Relaxed structures from a DFT study of SiBr adsorbed on Si-terminated C54-TiSi2(111) precovered with 17.6 Si per nm²

They can include metastable forms and reference structures, such as a clean host or a free molecule. Learned potentials proposed many of the starting structures, and made any amorphous part.

A slab (BrSi73Ti24), relaxed in rev-vdW-DF2 with the first 30 atoms held:
98
Lattice="11.8869 0 0 -3.2621 11.4608 0 0 0 25" pbc="T T F"
Si 0.07 2.651 6
Si 6.014 2.651 6
Si 2.945 6.471 6
Si 8.889 6.471 6
Si -0.123 10.292 6
Si 5.82 10.292 6
Si 3.042 1.896 6.934
Si 8.986 1.896 6.934
Si -0.026 5.716 6.934
Si 5.917 5.716 6.934
Si 2.849 9.536 6.934
Si 8.792 9.536 6.934
Ti 5.072 0.384 7.256
Ti 11.016 0.384 7.256
Ti 2.004 4.204 7.256
Ti 7.947 4.204 7.256
Ti -1.065 8.024 7.256
Ti 4.879 8.024 7.256
Ti -0.968 3.448 8.19
Ti 4.975 3.448 8.19
Ti 1.907 7.269 8.19
Ti 7.85 7.269 8.19
Ti -1.162 11.089 8.19
Ti 4.782 11.089 8.19
Si 1.062 1.936 8.512
Si 7.005 1.936 8.512
Si 3.937 5.757 8.512
Si 9.88 5.757 8.512
Si 0.868 9.577 8.512
Si 6.812 9.577 8.512
Si 3.987 1.199 9.421
Si 9.941 1.211 9.429
Si 0.927 5.044 9.422
Si 6.86 5.024 9.418
Si -2.129 8.842 9.4
Si 3.79 8.855 9.415
Si 2.888 3.449 9.623
Si -0.14 7.289 9.71
Si 5.74 7.291 9.689
Si 2.702 11.124 9.713
Si 8.645 11.089 9.695
Si 8.851 3.494 9.752
Si -0.015 2.7 10.614
Si 2.859 6.51 10.618
Si 8.868 6.494 10.637
Si -0.238 10.315 10.622
Si 5.972 2.694 10.652
Si 5.69 10.315 10.652
Ti 7.739 8.768 10.948
Ti 4.89 4.975 11.039
Ti 1.798 8.842 11.02
Ti 1.978 1.154 11.051
Ti 7.965 1.179 11.092
Ti -0.993 5.016 11.154
Ti 1.933 4.207 11.816
Ti 4.877 0.402 11.932
Ti -1.161 8.02 11.937
Ti 10.92 0.396 11.966
Si 3.917 2.718 11.966
Si 6.849 6.553 11.979
Ti 4.755 7.966 12.045
Si 9.913 2.734 12.118
Ti 7.855 4.185 12.114
Si -2.252 10.3 12.075
Si 0.985 6.59 12.195
Si 3.696 10.368 12.155
Si 6.628 9.675 12.97
Si 0.885 2.212 13.123
Si 6.782 1.823 13.236
Si 3.588 5.791 13.164
Si 0.605 9.684 13.195
Si 8.559 8.095 13.291
Si 9.984 5.907 13.353
Si 2.619 8.178 13.365
Si 2.602 0.323 13.542
Si 8.818 0.406 13.485
Si 5.651 4.15 13.522
Si 0.197 4.643 13.68
Si 7.413 5.875 14.246
Si 4.297 1.794 14.316
Si -2.889 11.055 14.333
Si 2.697 3.593 14.37
Si 10.785 1.514 14.473
Si 9.212 3.409 14.467
Si -0.571 7.944 14.471
Si 3.81 10.469 14.587
Si 5.242 6.716 14.694
Si 1.435 6.636 14.845
Si 5.627 8.97 15.055
Si 7.021 3.168 15.302
Si 1.666 9.068 15.416
Si 8.034 9.139 15.384
Si 0.509 3.099 15.491
Si 6.127 1.005 15.602
Si 9.272 5.556 15.645
Si 3.392 5.489 15.746
Si -2.086 7.81 16.273
Br -1.24 8.194 18.322

A slab (BrSi73Ti24), relaxed in rev-vdW-DF2 with the first 30 atoms held:
98
Lattice="11.8869 0 0 -3.2621 11.4608 0 0 0 25" pbc="T T F"
Si 0.07 2.651 6
Si 6.014 2.651 6
Si 2.945 6.471 6
Si 8.889 6.471 6
Si -0.123 10.292 6
Si 5.82 10.292 6
Si 3.042 1.896 6.934
Si 8.986 1.896 6.934
Si -0.026 5.716 6.934
Si 5.917 5.716 6.934
Si 2.849 9.536 6.934
Si 8.792 9.536 6.934
Ti 5.072 0.384 7.256
Ti 11.016 0.384 7.256
Ti 2.004 4.204 7.256
Ti 7.947 4.204 7.256
Ti -1.065 8.024 7.256
Ti 4.879 8.024 7.256
Ti -0.968 3.448 8.19
Ti 4.975 3.448 8.19
Ti 1.907 7.269 8.19
Ti 7.85 7.269 8.19
Ti -1.162 11.089 8.19
Ti 4.782 11.089 8.19
Si 1.062 1.936 8.512
Si 7.005 1.936 8.512
Si 3.937 5.757 8.512
Si 9.88 5.757 8.512
Si 0.868 9.577 8.512
Si 6.812 9.577 8.512
Si 4.012 1.188 9.412
Si 9.939 1.18 9.438
Si 0.958 5.04 9.407
Si 6.874 5.024 9.44
Si -2.123 8.819 9.44
Si 3.805 8.852 9.431
Si 2.888 3.44 9.618
Si 8.838 3.444 9.736
Si -0.13 7.271 9.718
Si 5.76 7.28 9.689
Si 8.655 11.074 9.723
Si 2.734 11.113 9.763
Si 0.001 2.677 10.613
Si 2.801 6.499 10.603
Si 8.77 6.498 10.639
Si -0.202 10.295 10.645
Si 5.979 2.698 10.655
Si 5.706 10.327 10.695
Ti -1.075 4.985 10.906
Ti 2.017 1.129 10.998
Ti 4.852 4.996 11.027
Ti 7.739 8.793 11.033
Ti 7.984 1.173 11.111
Ti 1.827 8.834 11.065
Ti 1.907 4.188 11.835
Si 3.941 2.723 11.927
Ti 4.716 8.013 11.925
Ti 4.931 0.384 12.017
Ti 10.954 0.366 12.014
Ti -1.116 7.953 11.96
Si 9.923 2.756 12.099
Ti 7.793 4.184 12.058
Si 6.734 6.558 12.142
Si -2.196 10.289 12.121
Si 0.962 6.521 12.326
Si 3.79 10.385 12.326
Si 9.715 5.782 13.017
Si 0.925 2.098 13.052
Si 6.568 9.652 13.139
Si -0.159 4.309 13.176
Si 3.52 5.798 13.15
Si 0.581 9.589 13.227
Si 6.985 1.859 13.301
Si 5.513 4.221 13.382
Si 8.609 8.081 13.365
Si 2.695 8.192 13.422
Si 2.786 0.369 13.473
Si 9.364 0.908 14.025
Si 4.254 2.085 14.276
Si 9.22 3.341 14.35
Si 2.521 3.729 14.449
Si 7.612 5.983 14.356
Si 5.451 7.243 14.427
Si -2.296 10.744 14.542
Si -0.547 7.121 14.589
Si 3.398 10.636 14.741
Si -0.282 1.207 14.891
Si 7.038 3.694 15.142
Si -0.987 4.761 15.337
Si 1.792 6.904 15.31
Si 1.607 9.257 15.415
Si 6.093 1.404 15.513
Si 9.334 8.627 15.546
Si 6.864 8.906 15.461
Si 3.878 5.57 15.61
Si 5.529 10.817 15.725
Si 0.721 3.114 16.052
Br 8.642 0.333 17.781

A slab (BrSi73Ti24), relaxed in rev-vdW-DF2 with the first 30 atoms held:
98
Lattice="11.8869 0 0 -3.2621 11.4608 0 0 0 25" pbc="T T F"
Si 0.07 2.651 6
Si 6.014 2.651 6
Si 2.945 6.471 6
Si 8.889 6.471 6
Si -0.123 10.292 6
Si 5.82 10.292 6
Si 3.042 1.896 6.934
Si 8.986 1.896 6.934
Si -0.026 5.716 6.934
Si 5.917 5.716 6.934
Si 2.849 9.536 6.934
Si 8.792 9.536 6.934
Ti 5.072 0.384 7.256
Ti 11.016 0.384 7.256
Ti 2.004 4.204 7.256
Ti 7.947 4.204 7.256
Ti -1.065 8.024 7.256
Ti 4.879 8.024 7.256
Ti -0.968 3.448 8.19
Ti 4.975 3.448 8.19
Ti 1.907 7.269 8.19
Ti 7.85 7.269 8.19
Ti -1.162 11.089 8.19
Ti 4.782 11.089 8.19
Si 1.062 1.936 8.512
Si 7.005 1.936 8.512
Si 3.937 5.757 8.512
Si 9.88 5.757 8.512
Si 0.868 9.577 8.512
Si 6.812 9.577 8.512
Si 3.999 1.206 9.415
Si 9.941 1.209 9.434
Si 0.933 5.036 9.425
Si 6.851 5.019 9.427
Si -2.13 8.846 9.413
Si 3.793 8.866 9.423
Si 2.892 3.459 9.697
Si 8.851 3.486 9.732
Si -0.153 7.284 9.668
Si 5.758 7.28 9.67
Si 2.704 11.13 9.72
Si 8.65 11.083 9.709
Si 2.896 6.545 10.574
Si 8.823 6.511 10.596
Si -0.195 10.287 10.636
Si 5.721 10.337 10.626
Si -0.004 2.696 10.666
Si 5.943 2.706 10.654
Ti 2.013 1.112 11.012
Ti 7.73 8.776 10.981
Ti 7.952 1.204 11.088
Ti -1.044 4.995 11.079
Ti 4.874 4.988 11.086
Ti 1.843 8.861 11.111
Ti -1.115 7.989 11.884
Ti 4.724 7.974 11.913
Ti 4.9 0.378 11.969
Ti 10.916 0.359 12.007
Ti 1.916 4.202 11.964
Ti 7.827 4.21 12.03
Si 0.959 6.543 12.025
Si 6.821 6.594 12.025
Si 3.905 2.691 12.056
Si 9.895 2.751 12.147
Si -2.216 10.263 12.086
Si 3.783 10.418 12.109
Si 0.893 1.985 13.024
Si 9.677 5.902 13.118
Si 3.359 6.054 13.139
Si 6.584 9.608 13.072
Si 6.793 1.886 13.264
Si 8.671 8.163 13.315
Si 0.564 9.57 13.302
Si 8.829 0.433 13.425
Si 2.585 0.233 13.54
Si 5.703 4.146 13.582
Si -0.072 4.868 13.586
Si 2.86 8.579 13.608
Si 7.386 5.779 14.282
Si -0.105 7.194 14.251
Si 4.212 1.624 14.422
Si 3.174 3.782 14.366
Si 5.339 6.976 14.412
Si -2.877 11.076 14.374
Si 10.792 1.545 14.547
Si 9.109 3.334 14.528
Si 4.135 10.44 14.646
Si 0.868 3.287 14.993
Si 2.076 7.264 15.383
Si 6.039 8.999 15.355
Si 6.118 0.833 15.531
Si 6.916 3.038 15.45
Si 9.388 5.544 15.483
Si 8.458 9.05 15.496
Si 3.809 5.652 15.774
Si 0.563 9.093 15.765
Si -1.535 7.753 16.224
Br -1.038 7.277 18.399

A slab (BrSi73Ti24), relaxed in rev-vdW-DF2 with the first 30 atoms held:
98
Lattice="11.8869 0 0 -3.2621 11.4608 0 0 0 25" pbc="T T F"
Si 0.07 2.651 6
Si 6.014 2.651 6
Si 2.945 6.471 6
Si 8.889 6.471 6
Si -0.123 10.292 6
Si 5.82 10.292 6
Si 3.042 1.896 6.934
Si 8.986 1.896 6.934
Si -0.026 5.716 6.934
Si 5.917 5.716 6.934
Si 2.849 9.536 6.934
Si 8.792 9.536 6.934
Ti 5.072 0.384 7.256
Ti 11.016 0.384 7.256
Ti 2.004 4.204 7.256
Ti 7.947 4.204 7.256
Ti -1.065 8.024 7.256
Ti 4.879 8.024 7.256
Ti -0.968 3.448 8.19
Ti 4.975 3.448 8.19
Ti 1.907 7.269 8.19
Ti 7.85 7.269 8.19
Ti -1.162 11.089 8.19
Ti 4.782 11.089 8.19
Si 1.062 1.936 8.512
Si 7.005 1.936 8.512
Si 3.937 5.757 8.512
Si 9.88 5.757 8.512
Si 0.868 9.577 8.512
Si 6.812 9.577 8.512
Si 3.993 1.198 9.416
Si 9.943 1.211 9.432
Si 0.941 5.03 9.427
Si 6.872 5.034 9.428
Si -2.134 8.837 9.411
Si 3.805 8.842 9.421
Si 2.904 3.451 9.651
Si 8.847 3.489 9.726
Si -0.15 7.266 9.684
Si 5.766 7.297 9.709
Si 2.699 11.099 9.694
Si 8.641 11.085 9.701
Si -0.002 2.703 10.638
Si 5.96 2.699 10.638
Si 2.866 6.505 10.612
Si 8.846 6.493 10.649
Si -0.262 10.301 10.618
Si 5.71 10.3 10.693
Ti 1.775 8.806 10.97
Ti 7.77 8.787 11.004
Ti 2.001 1.161 11.07
Ti 7.946 1.17 11.076
Ti -0.999 5.015 11.113
Ti 4.904 4.987 11.052
Ti 4.873 0.387 11.909
Ti 1.936 4.171 11.867
Ti -1.171 8.011 11.888
Ti 10.892 0.394 11.96
Si 3.944 2.731 12.017
Ti 4.773 8.004 12.043
Si 9.881 2.744 12.066
Ti 7.851 4.197 12.055
Si 6.866 6.573 12.061
Si -2.258 10.318 12.149
Si 3.644 10.358 12.104
Si 0.976 6.574 12.185
Si 3.586 5.854 13.131
Si 0.591 9.614 13.128
Si 6.721 9.646 13.109
Si 6.766 1.865 13.202
Si 0.871 2.032 13.157
Si 10.073 5.922 13.339
Si 2.599 8.192 13.33
Si 8.718 0.297 13.419
Si 2.756 0.314 13.495
Si 5.708 4.305 13.489
Si 8.649 8.153 13.489
Si 0.209 4.588 13.699
Si 10.393 1.587 14.344
Si 7.587 5.991 14.331
Si 4.426 1.703 14.359
Si 2.976 3.604 14.362
Si 9.18 3.58 14.377
Si -0.704 7.973 14.518
Si 3.664 10.404 14.53
Si 5.334 6.82 14.592
Si -2.31 10.718 14.643
Si 1.406 6.633 14.809
Si 5.573 9.071 15.046
Si 7.016 3.261 15.23
Si 0.906 2.994 15.354
Si 1.599 9.069 15.373
Si 6.292 1.03 15.633
Si 3.5 5.577 15.66
Si 9.587 5.578 15.685
Si 9.279 8.684 15.792
Si -0.024 0.952 16.015
Br 11.04 0.442 18.053

A slab (BrSi73Ti24), relaxed in rev-vdW-DF2 with the first 30 atoms held:
98
Lattice="11.8869 0 0 -3.2621 11.4608 0 0 0 25" pbc="T T F"
Si 0.07 2.651 6
Si 6.014 2.651 6
Si 2.945 6.471 6
Si 8.889 6.471 6
Si -0.123 10.292 6
Si 5.82 10.292 6
Si 3.042 1.896 6.934
Si 8.986 1.896 6.934
Si -0.026 5.716 6.934
Si 5.917 5.716 6.934
Si 2.849 9.536 6.934
Si 8.792 9.536 6.934
Ti 5.072 0.384 7.256
Ti 11.016 0.384 7.256
Ti 2.004 4.204 7.256
Ti 7.947 4.204 7.256
Ti -1.065 8.024 7.256
Ti 4.879 8.024 7.256
Ti -0.968 3.448 8.19
Ti 4.975 3.448 8.19
Ti 1.907 7.269 8.19
Ti 7.85 7.269 8.19
Ti -1.162 11.089 8.19
Ti 4.782 11.089 8.19
Si 1.062 1.936 8.512
Si 7.005 1.936 8.512
Si 3.937 5.757 8.512
Si 9.88 5.757 8.512
Si 0.868 9.577 8.512
Si 6.812 9.577 8.512
Si 3.998 1.197 9.406
Si 9.944 1.201 9.434
Si 0.953 5.039 9.404
Si 6.851 5.031 9.43
Si -2.127 8.823 9.412
Si 3.798 8.857 9.429
Si 2.89 3.45 9.627
Si 8.829 3.475 9.74
Si -0.139 7.268 9.704
Si 5.756 7.292 9.709
Si 2.702 11.122 9.738
Si 8.648 11.065 9.692
Si -0.009 2.672 10.604
Si 2.857 6.539 10.602
Si 8.815 6.481 10.626
Si -0.233 10.294 10.621
Si 5.961 2.704 10.661
Si 5.699 10.298 10.687
Ti 1.997 1.12 10.972
Ti -1.016 4.966 11.003
Ti 7.747 8.766 10.968
Ti 1.8 8.851 11.037
Ti 7.972 1.173 11.091
Ti 4.857 4.992 11.061
Ti 1.918 4.223 11.839
Ti 10.932 0.4 11.935
Ti -1.155 8.019 11.91
Ti 4.865 0.389 11.996
Si 3.91 2.717 11.958
Ti 4.793 8.011 12.028
Si 9.903 2.747 12.111
Ti 7.819 4.188 12.124
Si 6.829 6.551 12.079
Si -2.234 10.298 12.099
Si 0.955 6.591 12.228
Si 3.691 10.364 12.224
Si 0.934 2.151 12.969
Si 9.82 5.814 13.065
Si 6.779 9.674 13.085
Si 6.854 1.855 13.226
Si 3.479 5.873 13.189
Si 0.511 9.634 13.241
Si 2.612 8.147 13.378
Si 8.665 8.097 13.385
Si 2.584 0.36 13.545
Si 8.869 0.406 13.48
Si 5.54 4.191 13.485
Si 0.077 4.586 13.511
Si 4.256 1.945 14.319
Si 9.27 3.548 14.445
Si 2.594 3.692 14.435
Si 7.586 5.918 14.36
Si -0.486 7.335 14.352
Si -2.936 11.054 14.371
Si 10.886 1.616 14.464
Si 5.316 6.68 14.655
Si 3.781 10.491 14.655
Si 5.593 8.956 14.998
Si 7.051 3.386 15.197
Si 1.74 9.181 15.352
Si 6.168 1.164 15.506
Si 0.446 3.377 15.529
Si 9.818 5.706 15.509
Si 8.047 9.091 15.473
Si 3.464 5.545 15.756
Si 1.415 6.818 15.78
Si -0.119 5.271 16.863
Br -0.518 5.04 19.072

A slab (Si72Ti24), relaxed in rev-vdW-DF2 with the first 30 atoms held:
96
Lattice="11.8869 0 0 -3.2621 11.4608 0 0 0 25" pbc="T T F"
Si 0.07 2.651 6
Si 6.014 2.651 6
Si 2.945 6.471 6
Si 8.889 6.471 6
Si -0.123 10.292 6
Si 5.82 10.292 6
Si 3.042 1.896 6.934
Si 8.986 1.896 6.934
Si -0.026 5.716 6.934
Si 5.917 5.716 6.934
Si 2.849 9.536 6.934
Si 8.792 9.536 6.934
Ti 5.072 0.384 7.256
Ti 11.016 0.384 7.256
Ti 2.004 4.204 7.256
Ti 7.947 4.204 7.256
Ti -1.065 8.024 7.256
Ti 4.879 8.024 7.256
Ti -0.968 3.448 8.19
Ti 4.975 3.448 8.19
Ti 1.907 7.269 8.19
Ti 7.85 7.269 8.19
Ti -1.162 11.089 8.19
Ti 4.782 11.089 8.19
Si 1.062 1.936 8.512
Si 7.005 1.936 8.512
Si 3.937 5.757 8.512
Si 9.88 5.757 8.512
Si 0.868 9.577 8.512
Si 6.812 9.577 8.512
Si 3.998 1.194 9.419
Si 9.95 1.186 9.431
Si 6.882 5.021 9.434
Si 0.948 5.05 9.401
Si -2.13 8.82 9.431
Si 3.801 8.853 9.424
Si 2.884 3.454 9.629
Si 8.847 3.437 9.724
Si -0.157 7.28 9.746
Si 5.77 7.277 9.695
Si 2.723 11.123 9.748
Si 8.662 11.08 9.707
Si -0.006 2.688 10.607
Si 5.969 2.687 10.64
Si 2.822 6.507 10.596
Si 8.736 6.476 10.655
Si -0.197 10.331 10.669
Si 5.726 10.322 10.664
Ti -1.077 4.979 10.893
Ti 1.999 1.157 11.03
Ti 4.867 4.996 11.023
Ti 1.798 8.823 11.043
Ti 7.743 8.788 11.016
Ti 8.01 1.181 11.124
Ti 1.917 4.206 11.848
Ti 4.73 8.015 11.918
Ti 4.953 0.409 12.024
Ti 10.937 0.358 11.965
Si 3.939 2.737 11.95
Ti 7.791 4.17 11.996
Ti -1.151 7.963 12.095
Si -2.212 10.309 12.104
Si 9.946 2.753 12.152
Si 6.732 6.535 12.196
Si 3.742 10.35 12.176
Si 0.966 6.545 12.259
Si 9.646 5.761 13.01
Si 0.845 2.135 13.119
Si -0.13 4.394 13.183
Si 3.549 5.81 13.165
Si 6.532 9.567 13.165
Si 6.928 1.905 13.271
Si 0.644 9.674 13.252
Si 5.521 4.248 13.389
Si 8.504 8.047 13.365
Si 2.682 8.176 13.368
Si 2.78 0.443 13.487
Si 8.998 0.413 13.659
Si 4.291 2.127 14.335
Si 9.244 3.701 14.281
Si 2.507 3.714 14.464
Si 5.243 7.362 14.49
Si -2.373 10.875 14.488
Si 7.376 6.224 14.6
Si -0.38 7.092 14.584
Si 3.645 10.864 14.573
Si 11.176 1.153 14.735
Si 7.072 3.726 15.121
Si -2.167 8.689 15.342
Si -0.864 4.824 15.397
Si 1.881 7.091 15.415
Si 7.203 8.776 15.428
Si 1.886 9.433 15.385
Si 6.176 1.49 15.589
Si 3.792 5.601 15.683
Si 0.624 2.906 15.883
